Relaxed point defects in ZrHfO4 (P21)

Each is one defect in a periodic cell, named by the atoms that it adds and removes. Nearby atoms may have rearranged, and its site needn't be the most stable one. Unless it was free, the lattice is the bulk crystal's, which may come from another functional.

One O vacancy (Hf24O95Zr24, charge +2), loosely relaxed in r2SCAN:
143
Lattice="-4.2662 10.4086 -5.2385 -4.2662 -10.4086 -5.2385 -6.8683 0 10.4827" pbc="T T T"
Hf -7.511 -2.834 -8.088
Hf -7.475 2.47 -7.927
O -8.695 0.909 -7.444
O -6.865 -1.352 -6.693
O -6.839 3.876 -6.63
O -6.377 -3.883 -6.456
O -6.36 1.34 -6.454
O -9.688 -0.83 -5.759
Zr -7.996 -4.941 -5.477
Zr -7.942 0.201 -5.459
Zr -5.932 -7.513 -5.069
Zr -5.725 -2.408 -5.024
Zr -5.704 2.823 -4.991
Zr -5.716 8.024 -5.007
O -9.094 1.746 -4.755
O -3.956 6.989 -4.764
O -3.995 -3.492 -4.726
O -9.112 -3.423 -4.746
O -3.98 1.737 -4.731
O -7.328 -6.452 -4.047
O -7.285 -1.275 -4.037
O -7.29 3.947 -4.019
O -6.814 -3.962 -3.804
O -11.94 1.247 -3.813
O -6.804 1.249 -3.803
O -6.808 6.476 -3.8
O -4.932 -7.005 -3.249
O -10.08 -1.718 -3.123
O -4.953 -1.726 -3.112
O -10.084 3.489 -3.128
O -4.963 3.486 -3.099
O -4.957 8.682 -3.099
Hf -3.267 2.369 -2.852
Hf -8.38 -2.832 -2.834
Hf -3.244 -2.827 -2.84
Hf -8.372 2.384 -2.845
Hf -6.131 -5.43 -2.411
Hf -11.234 -0.212 -2.431
Hf -6.156 -0.23 -2.408
Hf -6.172 4.987 -2.403
Hf -6.144 10.195 -2.413
O -9.576 -4.32 -2.133
O -4.427 -4.349 -2.149
O -9.558 0.885 -2.139
O -4.439 0.867 -2.138
O -4.455 6.097 -2.15
O -7.705 -6.568 -1.461
O -12.851 -1.361 -1.448
O -7.729 -1.368 -1.437
O -2.554 -1.337 -1.438
O -7.736 3.848 -1.438
O -2.639 3.88 -1.445
O -7.724 9.057 -1.441
O -7.257 -9.092 -1.223
O -7.221 -3.907 -1.221
O -2.116 -3.865 -1.202
O -12.347 1.305 -1.233
O -7.245 1.319 -1.207
O -2.128 1.364 -1.205
O -7.251 6.532 -1.214
O -5.382 -6.109 -0.566
O -10.542 -6.09 -0.53
O -10.562 -0.873 -0.517
O -5.428 -0.865 -0.509
O -10.566 4.334 -0.505
O -5.442 4.364 -0.507
Zr -13.828 0.038 -0.315
Zr -8.802 -5.021 -0.228
Zr -3.684 -4.972 -0.2
Zr -8.818 0.202 -0.209
Zr -3.704 0.196 -0.218
Zr -8.815 5.409 -0.218
Zr -6.579 -7.613 0.203
Zr -11.667 -2.442 0.23
Zr -6.602 -2.401 0.218
Zr -11.734 2.821 0.203
Zr -6.597 2.812 0.209
Zr -6.595 8.028 0.202
O -9.964 -3.497 0.53
O -4.854 -3.46 0.506
O -10.035 1.71 0.52
O -4.836 1.753 0.502
O -9.995 6.945 0.519
O -8.152 -6.496 1.199
O -13.238 -1.312 1.211
O -8.17 -1.287 1.214
O -3.024 -1.261 1.212
O -8.177 3.917 1.209
O -8.154 9.128 1.214
O -13.165 1.28 1.32
O -12.804 -3.982 1.435
O -7.669 -3.968 1.441
O -7.701 1.246 1.435
O -2.524 1.276 1.418
O -7.676 6.447 1.424
O -10.936 -6.894 2.087
O -10.945 -1.732 2.145
O -5.832 -1.713 2.125
O -11.005 3.465 2.131
O -5.833 3.479 2.123
Hf -9.246 -8.021 2.397
Hf -9.24 -2.847 2.424
Hf -4.127 -2.817 2.409
Hf -9.269 2.371 2.404
Hf -4.149 2.36 2.416
Hf -9.248 7.56 2.377
Hf -12.147 -5.447 2.825
Hf -7.009 -5.434 2.829
Hf -12.161 -0.255 2.842
Hf -7.037 -0.234 2.835
Hf -12.134 5.008 2.849
Hf -7.02 4.972 2.829
O -10.463 -4.329 3.139
O -5.315 -4.32 3.112
O -10.498 0.892 3.098
O -5.336 0.889 3.119
O -10.437 6.084 3.1
O -10.512 -9.381 3.294
O -8.594 -6.567 3.801
O -8.601 -1.362 3.807
O -8.6 3.85 3.798
O -8.122 -3.889 4.041
O -8.145 1.316 4.024
O -8.104 6.533 4.018
O -11.389 -6.217 4.695
O -11.434 -0.872 4.707
O -6.295 -0.874 4.726
O -11.415 4.361 4.745
Zr -9.695 -5.004 5.03
Zr -9.688 0.2 5.021
Zr -4.553 0.194 5.023
Zr -9.669 5.411 5.026
Zr -7.465 -2.389 5.463
Zr -7.456 2.804 5.451
O -5.748 1.684 5.796
O -9.069 -6.493 6.471
O -9.031 -1.283 6.454
O -9.026 3.911 6.453
O -8.542 -3.959 6.685
O -8.546 1.238 6.692
O -6.669 -1.66 7.41
Hf -7.899 -0.194 8.096
O -7.175 -0.725 10.074

One Zr vacancy (Hf24O96Zr23, charge -4), loosely relaxed in r2SCAN:
143
Lattice="-4.2662 10.4086 -5.2385 -4.2662 -10.4086 -5.2385 -6.8683 0 10.4827" pbc="T T T"
Hf -7.511 -2.854 -8.045
Hf -7.503 2.327 -8.044
O -8.705 0.881 -7.615
Hf -10.29 -0.22 -7.541
O -6.733 -1.5 -6.735
O -6.93 3.877 -6.66
O -6.194 1.429 -6.596
O -6.395 -3.961 -6.412
O -9.838 -0.884 -5.729
Zr -7.962 -5.018 -5.426
Zr -5.722 -7.628 -5.003
Zr -5.798 -2.336 -5.009
Zr -5.823 2.688 -5.03
Zr -5.733 8.009 -5.002
O -9.117 -3.492 -4.708
O -3.999 -3.456 -4.728
O -3.973 1.746 -4.733
O -9.102 1.888 -4.733
O -3.987 6.93 -4.743
O -7.318 -6.513 -4.023
O -7.304 3.95 -4.017
O -7.223 -1.397 -3.861
O -6.816 -4.009 -3.789
O -11.955 1.223 -3.802
O -6.82 6.447 -3.786
O -6.682 1.351 -3.645
O -4.97 -6.916 -3.101
O -10.133 -1.777 -3.054
O -4.879 -1.651 -3.114
O -4.934 3.505 -3.1
O -4.967 8.624 -3.094
O -10.137 3.485 -3.04
Hf -8.403 2.312 -2.913
Hf -8.37 -2.804 -2.832
Hf -3.272 -2.826 -2.837
Hf -3.283 2.361 -2.83
Hf -6.164 -5.445 -2.398
Hf -11.29 -0.251 -2.406
Hf -6.194 -0.225 -2.419
Hf -6.162 4.945 -2.405
O -9.589 -4.362 -2.117
O -4.463 -4.306 -2.124
O -9.592 0.847 -2.122
O -4.428 0.872 -2.101
O -4.455 6.064 -2.108
O -7.744 -6.558 -1.45
O -12.874 -1.373 -1.433
O -7.772 -1.354 -1.366
O -2.588 -1.367 -1.426
O -7.735 3.829 -1.436
O -2.597 3.804 -1.425
O -7.274 -9.084 -1.217
O -7.262 -3.865 -1.2
O -2.119 -3.886 -1.194
O -12.378 1.324 -1.231
O -2.096 1.294 -1.193
O -7.255 6.512 -1.206
O -7.276 1.282 -1.146
O -10.574 -6.072 -0.478
O -5.474 -5.989 -0.476
O -10.594 -0.858 -0.486
O -5.433 -0.876 -0.496
O -5.442 4.313 -0.496
O -10.585 4.364 -0.474
Zr -8.813 -5.012 -0.213
Zr -3.694 -4.998 -0.198
Zr -13.952 0.212 -0.215
Zr -8.84 0.197 -0.191
Zr -3.686 0.193 -0.194
Zr -8.816 5.395 -0.214
Zr -6.527 -7.637 0.241
Zr -11.747 -2.398 0.239
Zr -6.607 -2.389 0.232
Zr -11.749 2.807 0.22
Zr -6.62 2.787 0.216
Zr -6.577 8.038 0.207
O -9.995 -3.473 0.512
O -4.859 -3.443 0.514
O -4.885 1.714 0.52
O -9.996 1.757 0.506
O -9.991 6.943 0.514
O -8.193 -6.482 1.231
O -13.32 -1.288 1.194
O -8.186 -1.283 1.244
O -3.032 -1.299 1.215
O -8.18 3.9 1.212
O -8.188 9.112 1.235
O -12.808 1.22 1.378
O -2.582 1.25 1.431
O -12.822 -3.976 1.465
O -7.695 -3.963 1.453
O -7.706 1.23 1.472
O -7.723 6.399 1.469
O -10.97 -1.729 2.132
O -5.86 -1.728 2.149
O -10.98 3.464 2.146
O -5.852 3.462 2.144
O -10.975 -6.951 2.161
Hf -9.248 -8.043 2.398
Hf -9.286 -2.832 2.411
Hf -4.122 -2.822 2.42
Hf -9.278 2.355 2.418
Hf -4.121 2.353 2.41
Hf -9.257 7.55 2.42
Hf -12.179 -5.447 2.865
Hf -7.045 -5.438 2.852
Hf -12.233 -0.219 2.894
Hf -7.043 -0.236 2.864
Hf -12.187 4.948 2.87
Hf -7.026 4.959 2.852
O -10.462 -4.342 3.115
O -5.333 -4.321 3.12
O -10.407 0.831 3.097
O -5.344 0.877 3.12
O -10.465 6.055 3.112
O -8.615 -6.57 3.815
O -8.604 -1.376 3.819
O -3.6 -1.381 3.809
O -8.608 3.828 3.812
O -8.141 -3.883 4.052
O -8.112 1.319 4.056
O -8.138 6.511 4.053
O -11.455 4.309 4.742
O -11.445 -6.054 4.756
O -11.411 -0.852 4.755
O -6.323 -0.852 4.767
O -11.436 9.558 4.76
Zr -9.702 0.202 5.036
Zr -4.536 0.18 5.018
Zr -9.73 5.38 5.036
Zr -9.715 -4.987 5.053
Zr -7.466 -2.407 5.475
Zr -7.466 2.796 5.476
O -10.794 -8.59 5.657
O -5.721 1.741 5.745
O -9.024 -6.471 6.464
O -9.014 -1.279 6.462
O -9.03 3.92 6.463
O -8.557 -3.963 6.698
O -8.549 1.237 6.7
O -6.708 -1.754 7.403
Hf -7.895 -0.237 8.09
O -6.17 0.845 8.319

One Hf vacancy (Hf23O96Zr24, charge -4), relaxed in r2SCAN:
143
Lattice="-4.2662 10.4086 -5.2385 -4.2662 -10.4086 -5.2385 -6.8683 0 10.4827" pbc="T T T"
Hf -7.511 -2.815 -8.094
Hf -7.451 2.473 -8.065
O -8.69 0.919 -7.364
O -6.852 -1.341 -6.693
O -6.384 -3.86 -6.462
O -6.312 1.299 -6.465
O -7.085 3.729 -6.517
O -9.675 -0.817 -5.74
Zr -7.941 -4.977 -5.463
Zr -7.917 0.246 -5.477
O -4.59 4.372 -5.488
Zr -5.734 2.868 -5.056
Zr -5.726 8.047 -5.056
Zr -5.699 -7.569 -5.03
Zr -5.71 -2.383 -5.025
O -9.098 -3.413 -4.759
O -4.025 -8.697 -4.727
O -4.073 -3.513 -4.725
O -3.966 1.749 -4.741
O -9.096 1.772 -4.734
O -3.979 7.025 -4.735
O -7.299 -6.464 -4.043
O -7.29 -1.26 -4.039
O -7.294 3.96 -3.96
O -6.827 -3.946 -3.805
O -6.813 1.248 -3.803
O -11.925 1.286 -3.789
O -6.788 6.467 -3.785
O -4.986 -6.925 -3.103
O -10.087 -1.706 -3.104
O -4.952 -1.709 -3.112
O -10.078 3.486 -3.1
O -4.955 8.718 -3.091
O -5.003 3.428 -3.011
Hf -3.25 2.413 -2.854
Hf -3.199 -2.859 -2.848
Hf -8.376 -2.805 -2.849
Hf -8.359 2.392 -2.833
Hf -6.141 -5.413 -2.407
Hf -11.279 -0.191 -2.391
Hf -6.129 -0.219 -2.42
Hf -6.151 4.983 -2.399
Hf -6.12 10.215 -2.406
O -9.541 -4.323 -2.161
O -4.461 -4.32 -2.156
O -9.548 0.877 -2.151
O -4.425 0.881 -2.148
O -4.437 6.09 -2.149
O -7.729 -6.547 -1.456
O -7.7 -1.345 -1.455
O -2.581 -1.258 -1.479
O -2.609 3.887 -1.452
O -7.704 9.076 -1.455
O -12.848 -1.324 -1.438
O -7.727 3.86 -1.411
O -7.232 -9.055 -1.213
O -7.238 -3.85 -1.221
O -2.251 -3.709 -1.157
O -7.222 1.344 -1.217
O -12.366 1.354 -1.201
O -2.107 1.378 -1.224
O -7.231 6.554 -1.21
O -10.523 -6.05 -0.513
O -5.467 -5.998 -0.488
O -10.535 -0.852 -0.509
O -5.412 -0.828 -0.505
O -10.536 4.39 -0.509
O -5.437 4.398 -0.472
Zr -3.599 -5.002 -0.276
Zr -8.793 -4.978 -0.231
Zr -8.79 0.218 -0.219
Zr -3.657 0.232 -0.24
Zr -13.934 0.252 -0.206
Zr -8.811 5.445 -0.204
Zr -6.561 -7.566 0.206
Zr -11.721 -2.399 0.207
Zr -6.554 -2.386 0.216
Zr -6.589 2.829 0.224
Zr -6.581 8.053 0.203
Zr -11.699 2.896 0.338
O -9.947 -3.445 0.495
O -4.844 -3.447 0.512
O -9.924 1.74 0.455
O -4.831 1.781 0.482
O -9.932 7.017 0.468
O -8.134 -6.456 1.19
O -13.282 -1.264 1.206
O -8.14 -1.268 1.209
O -3.02 -1.254 1.19
O -8.143 3.957 1.218
O -8.112 9.196 1.19
O -12.812 -3.931 1.435
O -7.652 -3.945 1.418
O -12.804 1.236 1.442
O -7.631 1.25 1.429
O -2.546 1.258 1.435
O -7.645 6.48 1.422
O -10.926 -6.882 2.127
O -10.947 -1.731 2.131
O -5.809 -1.701 2.134
O -10.95 3.35 2.128
O -5.82 3.494 2.137
Hf -9.218 -7.997 2.417
Hf -9.235 -2.828 2.4
Hf -4.095 -2.821 2.383
Hf -9.283 2.401 2.383
Hf -4.108 2.397 2.388
Hf -9.234 7.597 2.407
Hf -12.153 -5.405 2.82
Hf -7 -5.413 2.829
Hf -12.14 -0.22 2.828
Hf -7.014 -0.211 2.844
Hf -7.025 5.011 2.846
O -10.437 -4.299 3.105
O -5.281 -4.308 3.099
O -10.392 0.821 3.085
O -5.294 0.9 3.089
O -10.298 6.167 3.127
O -8.563 -6.508 3.758
O -8.576 -1.362 3.799
O -8.567 3.859 3.803
O -8.072 -3.874 3.977
O -8.09 1.333 4.044
O -7.962 6.566 4.023
O -11.447 -6.04 4.719
O -11.407 -0.861 4.733
O -6.277 -0.811 4.729
Zr -9.823 5.43 4.903
Zr -9.67 0.233 5.028
Zr -4.549 0.242 5.02
Zr -9.645 -4.993 5.059
Zr -7.474 -2.416 5.47
Zr -7.46 2.847 5.459
O -5.693 1.779 5.745
O -9.187 -6.589 6.305
O -9.021 -1.214 6.447
O -8.625 -3.813 6.523
O -8.998 3.929 6.463
O -8.516 1.285 6.678
O -6.674 -1.668 7.349
Hf -7.87 -0.194 8.056
O -6.163 0.933 8.349
O -7.144 -0.829 9.952
